Relaxed structures from a DFT study of F on O's site in MgO (Fm-3m)

They can include metastable forms and reference structures, such as a clean host or a free molecule. Learned potentials proposed many of the starting structures, and made any amorphous part.

A periodic cell (FMg80O79, charge +1), relaxed in HSE06:
160
Lattice="4.2019 8.4039 -8.4039 8.4039 8.4039 4.2019 8.4039 -8.4039 4.2019" pbc="T T T"
Mg 4.201 6.301 -6.302
O 6.302 6.327 -6.328
Mg 6.302 8.404 -6.196
O 8.399 2.103 -4.201
Mg 10.49 2.11 -4.203
O 2.103 4.199 -4.2
Mg 4.201 4.202 -4.202
O 6.3 4.205 -4.204
Mg 8.402 4.203 -4.202
O 10.506 4.2 -4.204
Mg 12.596 4.216 -4.203
O 4.206 6.306 -4.206
Mg 6.302 6.294 -4.188
O 8.399 6.306 -4.207
Mg 10.503 6.303 -4.204
O 6.302 8.404 -4.185
Mg 8.411 8.404 -4.19
O 10.499 8.404 -4.208
O 8.399 10.502 -4.207
Mg 10.503 10.505 -4.204
O 10.506 12.609 -4.204
Mg 12.596 12.592 -4.203
O 8.403 0 -2.101
Mg 10.492 0 -2.094
O 12.63 0 -2.126
O 2.101 2.078 -2.077
Mg 4.202 2.103 -2.102
O 6.297 2.098 -2.097
Mg 8.403 2.103 -2.101
O 10.509 2.098 -2.106
Mg 12.604 2.103 -2.1
O 14.706 2.077 -2.126
O 4.198 4.199 -2.097
Mg 6.303 4.202 -2.1
O 8.403 4.202 -2.101
Mg 10.504 4.202 -2.103
O 12.609 4.199 -2.105
Mg 14.706 4.217 -2.092
O 6.303 6.301 -2.097
Mg 8.403 6.302 -2.101
O 10.504 6.301 -2.105
Mg 12.605 6.305 -2.104
O 14.704 6.305 -2.099
Mg 16.804 6.305 -2.1
O 8.403 8.404 -2.101
Mg 10.505 8.404 -2.109
O 12.604 8.404 -2.103
Mg 14.706 8.404 -2.103
O 16.805 8.404 -2.1
Mg 8.403 10.507 -2.101
O 10.504 10.507 -2.105
Mg 12.605 10.503 -2.104
O 14.704 10.503 -2.099
Mg 16.804 10.503 -2.101
Mg 10.504 12.607 -2.102
O 12.609 12.609 -2.105
Mg 14.706 12.592 -2.092
Mg 6.316 -2.11 0
O 8.407 -2.103 -0.001
Mg 10.506 -2.101 -0.001
F 2.101 0 0
Mg 4.308 0 0
O 6.32 0 0
Mg 8.411 0 0.001
O 10.51 0 -0.006
Mg 12.597 0 0.013
O 4.177 2.078 0
Mg 6.316 2.11 0
O 8.407 2.103 -0.001
Mg 10.506 2.101 -0.001
O 12.61 2.098 -0.004
Mg 14.706 2.11 0.013
Mg 2.101 2.209 0
Mg 4.21 4.217 0.001
O 6.3 4.2 0.002
Mg 8.405 4.203 -0.001
O 10.506 4.205 0.002
Mg 12.605 4.202 0
O 14.704 4.2 -0.002
Mg 16.806 4.202 0
Mg 6.303 6.303 0.001
O 8.408 6.306 0.005
Mg 10.505 6.294 -0.014
O 12.601 6.306 0.004
Mg 14.705 6.303 0.001
O 16.803 6.301 0.001
Mg 18.894 6.294 -0.001
Mg 8.396 8.404 -0.012
O 10.504 8.404 -0.018
Mg 12.614 8.404 -0.014
O 14.7 8.404 0.005
Mg 16.8 8.404 -0.001
O 18.89 8.404 0
Mg 20.902 8.404 0
Mg 10.505 10.514 -0.014
O 12.601 10.502 0.003
Mg 14.705 10.505 0.001
Mg 10.505 8.404 1.994
Mg 6.302 -4.202 2.101
O 8.407 -4.205 2.104
Mg 10.505 -4.187 2.092
Mg 4.203 -2.103 2.102
O 6.299 -2.098 2.096
Mg 8.406 -2.099 2.1
O 10.506 -2.099 2.098
Mg 12.606 -2.099 2.104
O 4.176 0 2.076
Mg 6.316 0 2.109
O 8.406 0 2.099
Mg 10.505 0 2.102
O 12.607 0 2.103
Mg 14.705 0 2.108
Mg 4.202 2.103 2.102
O 6.299 2.098 2.096
Mg 8.406 2.099 2.1
O 10.507 2.099 2.098
Mg 12.606 2.099 2.104
O 14.707 2.103 2.105
O 4.198 4.199 2.097
Mg 6.302 4.202 2.101
O 8.407 4.205 2.104
Mg 10.505 4.188 2.092
O 12.602 4.206 2.105
Mg 14.707 4.203 2.102
O 16.807 4.202 2.101
O 6.306 6.306 2.105
Mg 8.402 6.301 2.1
O 10.504 6.327 2.125
Mg 12.606 6.301 2.1
O 14.701 6.306 2.105
Mg 16.807 6.302 2.101
O 18.913 6.306 2.096
O 8.428 8.404 2.126
O 12.58 8.404 2.126
Mg 14.718 8.404 2.093
O 8.428 -6.326 4.202
O 10.504 -4.183 4.202
O 8.401 -2.099 4.2
Mg 10.504 -2.091 4.202
O 12.608 -2.099 4.204
Mg 8.405 0 4.201
O 10.504 0 4.202
Mg 12.604 0 4.202
O 14.712 0 4.208
O 8.401 2.099 4.2
Mg 10.504 2.092 4.202
O 12.608 2.099 4.204
Mg 14.707 2.101 4.203
O 16.812 2.098 4.207
O 10.504 4.184 4.202
Mg 12.614 4.188 4.202
O 14.704 4.205 4.204
Mg 16.809 4.202 4.201
Mg 10.504 6.195 4.202
O 8.428 6.327 4.202
O 12.581 6.327 4.202
Mg 14.693 0 6.294
O 14.71 2.098 6.307
Mg 16.806 2.103 6.302
O 12.601 4.205 6.299

A periodic cell (FMg80O79, charge +1), relaxed in DD-r2SCAN (33.3% exact exchange):
160
Lattice="4.1658 8.3316 -8.3316 8.3316 8.3316 4.1658 8.3316 -8.3316 4.1658" pbc="T T T"
O 6.248 6.272 -6.272
Mg 4.164 6.246 -6.247
Mg 8.332 6.246 -6.247
Mg 8.332 10.417 -6.247
Mg 6.248 8.332 -6.145
O 8.327 2.085 -4.165
Mg 10.401 2.092 -4.166
O 2.084 4.163 -4.163
Mg 4.165 4.166 -4.165
O 6.246 4.169 -4.167
Mg 8.33 4.166 -4.165
O 10.416 4.163 -4.167
Mg 12.488 4.18 -4.166
Mg 6.248 6.24 -4.152
Mg 10.413 6.249 -4.167
O 4.17 6.252 -4.169
O 8.327 6.252 -4.17
Mg 8.338 8.332 -4.154
O 10.409 8.332 -4.171
O 8.327 10.412 -4.17
Mg 10.413 10.414 -4.167
O 10.416 12.5 -4.167
Mg 12.488 12.484 -4.166
O 6.248 8.332 -4.149
O 8.331 0 -2.082
Mg 10.402 0 -2.075
O 12.521 0 -2.107
O 2.082 2.059 -2.058
Mg 4.166 2.085 -2.084
O 6.243 2.08 -2.078
Mg 8.331 2.084 -2.082
O 10.419 2.08 -2.087
Mg 12.495 2.085 -2.081
O 14.579 2.059 -2.107
O 4.162 4.162 -2.079
Mg 6.249 4.165 -2.081
O 8.331 4.166 -2.082
Mg 10.413 4.165 -2.084
O 12.5 4.163 -2.086
Mg 14.579 4.18 -2.074
O 6.249 6.247 -2.079
Mg 8.331 6.247 -2.082
O 10.413 6.247 -2.086
Mg 12.496 6.251 -2.085
O 14.577 6.251 -2.08
Mg 16.66 6.251 -2.082
O 8.331 8.332 -2.082
Mg 10.415 8.332 -2.09
O 12.496 8.332 -2.085
Mg 14.579 8.332 -2.084
O 16.66 8.332 -2.081
Mg 8.331 10.416 -2.082
O 10.413 10.416 -2.086
Mg 12.496 10.412 -2.085
O 14.577 10.413 -2.08
Mg 16.66 10.412 -2.082
Mg 10.413 12.498 -2.084
O 12.5 12.501 -2.086
Mg 14.579 12.484 -2.074
Mg 6.261 -2.092 0.001
O 8.335 -2.085 0
Mg 10.415 -2.083 0
F 2.082 0 0.001
Mg 4.268 0 0.001
O 6.265 0 0.001
Mg 8.338 0 0.001
O 10.42 0 -0.005
Mg 12.489 0 0.013
O 4.141 2.059 0.001
Mg 6.261 2.092 0.001
O 8.335 2.085 0
Mg 10.415 2.083 0
O 12.501 2.08 -0.003
Mg 14.579 2.092 0.014
Mg 2.082 2.187 0
Mg 4.174 4.18 0.001
O 6.246 4.163 0.003
Mg 8.332 4.166 0
O 10.416 4.169 0.002
Mg 12.497 4.166 0
O 14.578 4.163 -0.001
Mg 16.661 4.165 0.001
Mg 6.249 6.249 0.002
Mg 10.414 6.24 -0.013
Mg 14.578 6.249 0.001
O 16.659 6.247 0.001
Mg 18.732 6.24 0
O 8.335 6.252 0.005
O 12.492 6.252 0.004
Mg 8.324 8.332 -0.011
O 10.414 8.332 -0.016
Mg 12.505 8.332 -0.013
O 14.574 8.332 0.006
Mg 16.655 8.332 0
O 18.729 8.332 0
Mg 20.725 8.332 0
Mg 10.414 10.423 -0.013
O 12.492 10.412 0.004
Mg 14.578 10.414 0.001
Mg 10.414 8.332 1.98
Mg 6.248 -4.166 2.083
O 8.335 -4.169 2.087
Mg 10.414 -4.152 2.075
O 6.244 -2.08 2.079
Mg 8.334 -2.081 2.083
O 10.416 -2.081 2.081
Mg 12.497 -2.081 2.086
O 4.141 0 2.059
Mg 6.261 0 2.091
O 8.333 0 2.082
Mg 10.414 0 2.085
O 12.498 0 2.086
Mg 14.579 0 2.091
O 6.244 2.08 2.079
Mg 8.334 2.081 2.083
O 10.416 2.081 2.081
Mg 12.497 2.081 2.086
O 14.58 2.085 2.087
O 4.161 4.163 2.08
Mg 6.248 4.166 2.083
O 8.335 4.169 2.087
Mg 10.414 4.152 2.075
O 12.493 4.169 2.087
Mg 14.58 4.166 2.085
O 16.663 4.166 2.083
Mg 8.329 6.246 2.082
Mg 12.498 6.246 2.082
Mg 16.663 6.247 2.083
O 6.252 6.252 2.088
O 10.414 6.272 2.108
O 14.575 6.252 2.088
O 18.75 6.252 2.079
O 8.355 8.332 2.108
O 12.472 8.332 2.108
Mg 14.591 8.332 2.076
O 8.355 -6.272 4.166
O 10.414 -4.148 4.166
O 8.328 -2.081 4.164
Mg 10.414 -2.074 4.166
O 12.499 -2.081 4.168
Mg 8.332 0 4.166
O 10.414 0 4.166
Mg 12.495 0 4.167
O 14.585 0 4.172
O 8.328 2.081 4.164
Mg 10.414 2.074 4.166
O 12.499 2.081 4.168
Mg 14.581 2.083 4.168
O 16.667 2.08 4.171
O 10.414 4.148 4.166
Mg 12.505 4.152 4.167
O 14.578 4.169 4.168
Mg 16.664 4.165 4.166
Mg 10.414 6.144 4.166
O 8.355 6.272 4.166
O 12.473 6.272 4.166
Mg 14.567 0 6.241
Mg 16.661 2.085 6.248
O 12.493 4.169 6.246
O 14.583 2.08 6.254

A periodic cell (FMg80O79, charge +1), relaxed in r2SCAN:
160
Lattice="4.2038 8.4076 -8.4076 8.4076 8.4076 4.2038 8.4076 -8.4076 4.2038" pbc="T T T"
Mg 4.202 6.304 -6.304
O 6.305 6.33 -6.33
Mg 8.408 6.304 -6.304
Mg 8.408 10.512 -6.304
Mg 6.305 8.408 -6.2
O 8.403 2.104 -4.203
Mg 10.495 2.111 -4.204
O 2.103 4.201 -4.201
Mg 4.203 4.204 -4.203
O 6.303 4.207 -4.205
Mg 8.406 4.204 -4.203
O 10.511 4.201 -4.205
Mg 12.602 4.218 -4.204
O 4.208 6.309 -4.207
Mg 6.305 6.297 -4.19
O 8.402 6.309 -4.208
Mg 10.508 6.306 -4.205
O 6.305 8.408 -4.186
Mg 8.414 8.408 -4.192
O 10.503 8.408 -4.209
O 8.402 10.507 -4.208
Mg 10.508 10.509 -4.205
O 10.511 12.614 -4.205
Mg 12.602 12.597 -4.204
O 8.407 0 -2.101
Mg 10.497 0 -2.094
O 12.636 0 -2.126
O 2.101 2.078 -2.077
Mg 4.204 2.104 -2.103
O 6.3 2.099 -2.097
Mg 8.407 2.103 -2.101
O 10.514 2.099 -2.106
Mg 12.61 2.104 -2.1
O 14.713 2.078 -2.126
O 4.2 4.201 -2.098
Mg 6.305 4.203 -2.1
O 8.407 4.204 -2.101
Mg 10.508 4.203 -2.103
O 12.614 4.201 -2.105
Mg 14.712 4.218 -2.093
O 6.306 6.304 -2.098
Mg 8.407 6.304 -2.101
O 10.508 6.304 -2.105
Mg 12.61 6.308 -2.104
O 14.71 6.308 -2.099
Mg 16.812 6.308 -2.101
O 8.407 8.408 -2.101
Mg 10.51 8.408 -2.109
O 12.609 8.408 -2.104
Mg 14.712 8.408 -2.103
O 16.812 8.408 -2.1
Mg 8.407 10.511 -2.101
O 10.508 10.511 -2.105
Mg 12.61 10.507 -2.104
O 14.71 10.508 -2.099
Mg 16.812 10.507 -2.101
Mg 10.508 12.612 -2.103
O 12.614 12.615 -2.105
Mg 14.712 12.597 -2.093
Mg 6.319 -2.111 0.001
O 8.411 -2.104 0
Mg 10.51 -2.102 -0.001
F 2.101 0 0
Mg 4.308 0 0.001
O 6.322 0 0.001
Mg 8.414 0 0.001
O 10.515 0 -0.005
Mg 12.603 0 0.014
O 4.179 2.078 0.001
Mg 6.319 2.111 0.001
O 8.411 2.104 0
Mg 10.51 2.102 -0.001
O 12.615 2.099 -0.003
Mg 14.712 2.111 0.014
Mg 2.101 2.208 0
Mg 4.212 4.218 0.001
O 6.303 4.201 0.003
Mg 8.408 4.204 0
O 10.511 4.207 0.002
Mg 12.611 4.204 0
O 14.71 4.201 -0.002
Mg 16.813 4.203 0.001
Mg 6.306 6.306 0.002
O 8.411 6.309 0.005
Mg 10.509 6.297 -0.013
O 12.606 6.309 0.004
Mg 14.711 6.306 0.001
O 16.811 6.304 0.001
Mg 18.903 6.297 0
Mg 8.4 8.408 -0.011
O 10.509 8.408 -0.017
Mg 12.619 8.408 -0.013
O 14.707 8.408 0.006
Mg 16.807 8.408 0
O 18.899 8.408 0
Mg 20.913 8.408 0
Mg 10.509 10.518 -0.013
O 12.606 10.507 0.004
Mg 14.711 10.509 0.001
Mg 10.509 8.408 1.997
Mg 6.305 -4.204 2.102
O 8.411 -4.207 2.106
Mg 10.51 -4.19 2.094
O 6.301 -2.099 2.098
Mg 8.41 -2.1 2.102
O 10.511 -2.1 2.1
Mg 12.611 -2.1 2.105
O 4.178 0 2.077
Mg 6.318 0 2.11
O 8.409 0 2.101
Mg 10.509 0 2.104
O 12.612 0 2.105
Mg 14.712 0 2.11
O 6.301 2.099 2.098
Mg 8.41 2.1 2.102
O 10.511 2.1 2.1
Mg 12.611 2.1 2.105
O 14.713 2.104 2.106
O 4.199 4.201 2.099
Mg 6.305 4.204 2.102
O 8.411 4.207 2.106
Mg 10.51 4.19 2.094
O 12.607 4.207 2.106
Mg 14.713 4.204 2.104
O 16.815 4.204 2.102
O 6.309 6.309 2.107
Mg 8.406 6.304 2.101
O 10.509 6.33 2.127
Mg 12.612 6.304 2.101
O 14.708 6.309 2.107
Mg 16.815 6.304 2.102
O 18.921 6.309 2.098
O 8.432 8.408 2.127
O 12.586 8.408 2.127
Mg 14.724 8.408 2.095
O 8.431 -6.33 4.204
O 10.509 -4.185 4.204
O 8.404 -2.1 4.202
Mg 10.509 -2.093 4.204
O 12.613 -2.1 4.206
Mg 8.408 0 4.204
O 10.509 0 4.204
Mg 12.609 0 4.205
O 14.718 0 4.21
O 8.404 2.1 4.202
Mg 10.509 2.093 4.204
O 12.613 2.1 4.206
Mg 14.714 2.102 4.206
O 16.819 2.099 4.209
O 10.509 4.185 4.204
Mg 12.619 4.19 4.205
O 14.711 4.207 4.206
Mg 16.816 4.203 4.204
Mg 10.509 6.199 4.204
O 8.431 6.33 4.204
O 12.586 6.33 4.204
Mg 14.699 0 6.298
O 14.716 2.099 6.311
Mg 16.813 2.104 6.305
O 12.607 4.207 6.303
